Relaxed point defects in ZnIn2SnP4 (I-42m)

Each is one defect in a periodic cell, named by the atoms that it adds and removes. Nearby atoms may have rearranged, and its site needn't be the most stable one. Unless it was free, the lattice is the bulk crystal's, which may come from another functional.

B in place of one P atom (BIn24P47Sn12Zn12, charge -2), relaxed in r2SCAN:
96
Lattice="-8.6642 -8.6642 -5.7944 8.6642 -8.6642 -5.7944 5.7762 -5.7762 11.5889" pbc="T T T"
Zn 0.193 -17.14 -11.409
B 1.403 -15.924 -10.218
In 0.156 -14.623 -8.881
P 1.529 -18.793 -7.209
P -1.464 -15.798 -7.206
P 1.462 -13.086 -7.211
Zn 2.871 -20.195 -5.809
Zn -2.869 -14.454 -5.813
Zn 2.891 -14.441 -5.839
Sn 0.015 -11.574 -5.821
Sn -5.764 -11.527 -5.801
Sn 5.796 -11.532 -5.775
Zn 2.898 -8.672 -5.798
P 4.277 -18.832 -4.419
P 1.498 -15.824 -4.435
P 4.271 -13.054 -4.43
P -1.504 -13.047 -4.42
P 1.495 -10.053 -4.419
P -4.303 -10.03 -4.398
P 7.311 -10.018 -4.44
P -1.519 -7.269 -4.413
P 4.286 -7.276 -4.423
In -5.96 -8.504 -3.087
In 2.882 -17.324 -2.913
In 0 -14.442 -2.913
In 5.773 -14.44 -2.909
In 2.891 -11.554 -2.905
In -2.909 -11.532 -2.915
In 8.667 -11.518 -2.895
In -0.014 -8.665 -2.905
In 5.813 -8.657 -2.897
In -2.94 -5.761 -2.895
In 2.899 -5.778 -2.905
P 4.412 -21.735 -1.352
P 4.387 -15.94 -1.384
P 1.383 -12.94 -1.381
P 7.168 -12.943 -1.388
P -1.397 -10.165 -1.378
P 4.393 -10.16 -1.387
P -4.419 -7.205 -1.416
P 1.386 -7.164 -1.384
P -1.398 -4.39 -1.381
P 4.391 -4.391 -1.379
Sn 2.915 -20.207 -0.004
Zn 5.774 -17.352 -0.009
Zn 0.005 -17.331 -0.003
Sn -2.889 -14.434 0.01
Sn 2.885 -14.446 0
Sn 8.66 -14.448 0.004
Zn -0.008 -11.553 0.005
Zn 5.774 -11.562 -0.004
Sn 2.887 -8.668 -0.001
Sn 8.665 -8.666 -0.038
Sn -2.91 -8.646 -0.015
Zn -0.004 -5.77 0.002
P 4.409 -18.739 1.395
P 7.168 -15.955 1.38
P 1.386 -15.943 1.383
P -1.388 -12.941 1.395
P 4.381 -12.941 1.383
P 10.167 -12.943 1.373
P 1.388 -10.165 1.381
P 7.163 -10.163 1.367
P -1.382 -7.172 1.381
P 4.389 -7.161 1.372
P 1.388 -4.374 1.372
In 2.907 -17.351 2.884
In 8.676 -17.379 2.896
In 5.773 -14.457 2.894
In 0.012 -14.443 2.932
In 11.565 -14.428 2.918
In 2.86 -11.572 2.922
In 8.662 -11.554 2.888
In -2.893 -11.539 2.929
In -0.022 -8.692 2.922
In 5.777 -8.669 2.891
In 2.878 -5.769 2.891
P -1.518 -15.807 4.442
P 4.269 -15.833 4.42
P 10.051 -15.841 4.408
P 7.273 -13.056 4.413
P 1.472 -13.029 4.443
P -1.482 -10.078 4.442
P 4.275 -10.054 4.412
P 10.052 -10.055 4.406
P 1.5 -7.28 4.413
P 7.275 -7.274 4.414
P 4.272 -4.272 4.415
Zn 2.86 -14.44 5.788
Sn 5.769 -11.557 5.802
Zn 2.874 -8.682 5.807
Sn -0.167 -11.716 5.948
P 1.468 -10.083 7.13
P 7.273 -10.05 7.173
P 4.273 -7.28 7.174
In 5.785 -8.651 8.715

B in place of one P atom (BIn24P47Sn12Zn12), loosely relaxed in r2SCAN:
96
Lattice="-8.6642 -8.6642 -5.7944 8.6642 -8.6642 -5.7944 5.7762 -5.7762 11.5889" pbc="T T T"
B 1.73 -15.604 -9.925
In 0.077 -14.539 -8.825
P 1.531 -18.801 -7.194
P -1.475 -15.8 -7.204
P -4.274 -13.051 -7.173
P 1.496 -13.083 -7.2
Zn 2.883 -20.201 -5.802
Zn 2.889 -14.456 -5.814
Zn -2.872 -14.45 -5.805
Sn -5.753 -11.56 -5.766
Sn 0.006 -11.576 -5.815
Sn 5.754 -11.583 -5.796
Zn -2.888 -8.674 -5.797
Zn 2.885 -8.668 -5.798
P 4.282 -18.831 -4.413
P 1.5 -15.833 -4.43
P -1.498 -13.057 -4.421
P 4.266 -13.075 -4.414
P 1.504 -10.067 -4.432
P 7.24 -10.088 -4.376
P -4.277 -10.045 -4.399
P -1.498 -7.278 -4.419
P 4.261 -7.274 -4.419
In -5.854 -8.583 -3
In 2.891 -17.321 -2.904
In 5.787 -14.453 -2.9
In 0.006 -14.443 -2.908
In -2.883 -11.55 -2.9
In 2.887 -11.557 -2.9
In 8.697 -11.562 -2.871
In 0.004 -8.675 -2.912
In 5.759 -8.631 -2.876
In -2.886 -5.775 -2.899
In 2.883 -5.769 -2.891
P 4.392 -21.684 -1.375
P 1.385 -18.708 -1.385
P -1.386 -15.935 -1.383
P 4.396 -15.946 -1.379
P -4.387 -12.933 -1.38
P 1.392 -12.947 -1.381
P 7.169 -12.946 -1.38
P -1.379 -10.168 -1.382
P 4.391 -10.169 -1.383
P -4.39 -7.176 -1.396
P 1.389 -7.174 -1.386
P -1.379 -4.388 -1.376
Sn 2.872 -20.196 0.02
Zn -0.004 -17.312 -0.001
Zn 5.781 -17.343 -0.003
Sn -2.885 -14.431 -0.005
Sn 2.898 -14.443 -0.001
Sn 8.667 -14.448 0.004
Zn 0.009 -11.556 -0.008
Zn 5.782 -11.559 -0.001
Sn -2.889 -8.669 -0.009
Sn 2.892 -8.669 0
Sn 8.663 -8.661 -0.027
Zn 0.007 -5.791 -0.003
P 4.392 -18.725 1.387
P 7.171 -15.951 1.38
P 1.394 -15.939 1.382
P -1.383 -12.937 1.372
P 4.397 -12.941 1.376
P 10.163 -12.93 1.374
P 1.395 -10.168 1.375
P 7.167 -10.158 1.366
P -1.382 -7.172 1.372
P 4.394 -7.163 1.37
P 1.389 -4.395 1.377
In 2.901 -17.332 2.901
In 8.674 -17.346 2.898
In 0.037 -14.402 2.89
In 5.783 -14.446 2.895
In 11.544 -14.434 2.89
In 2.895 -11.554 2.901
In -2.853 -11.528 2.897
In 8.66 -11.544 2.894
In 0.004 -8.676 2.9
In 5.78 -8.661 2.891
In 2.899 -5.776 2.896
P -1.46 -15.819 4.415
P 4.283 -15.83 4.417
P 10.057 -15.829 4.416
P 1.512 -13.033 4.428
P 7.279 -13.05 4.413
P -1.473 -10.057 4.429
P 4.284 -10.046 4.414
P 1.506 -7.274 4.412
Sn 5.776 -11.552 5.795
Zn 2.89 -8.66 5.784
Sn -0.029 -11.595 5.862
P 1.519 -10.043 7.166
P 7.282 -10.046 7.168
P 4.281 -7.263 7.176
In 5.776 -8.667 8.683
Zn 5.506 -6.067 11.351
